Relaxed point defects in HfGePt (F-43m)

Each is one defect in a periodic cell, named by the atoms that it adds and removes. Nearby atoms may have rearranged, and its site needn't be the most stable one. Unless it was free, the lattice is the bulk crystal's, which may come from another functional.

One interstitial H atom (Ge4HHf4Pt4), relaxed in r2SCAN with the lattice free:
13
Lattice="-0.0554 -0.0554 -6.1472 6.1472 -0.0554 0.0554 6.1472 -6.2581 -6.1472" pbc="T T T"
Pt 7.601 -4.811 -10.668
Hf 6.088 -3.263 -9.15
Ge 9.121 -3.291 -9.122
Pt 10.667 -4.811 -7.602
Pt 7.601 -1.745 -7.602
H 7.375 -5.037 -7.376
Hf 6.22 -6.192 -6.221
Hf 9.149 -3.263 -6.089
Ge 6.041 -3.201 -6.042
Ge 3.008 -0.169 -6.042
Pt 4.553 -1.656 -4.554
Ge 6.041 -0.169 -3.009
Hf 3.002 -0.066 -3.003
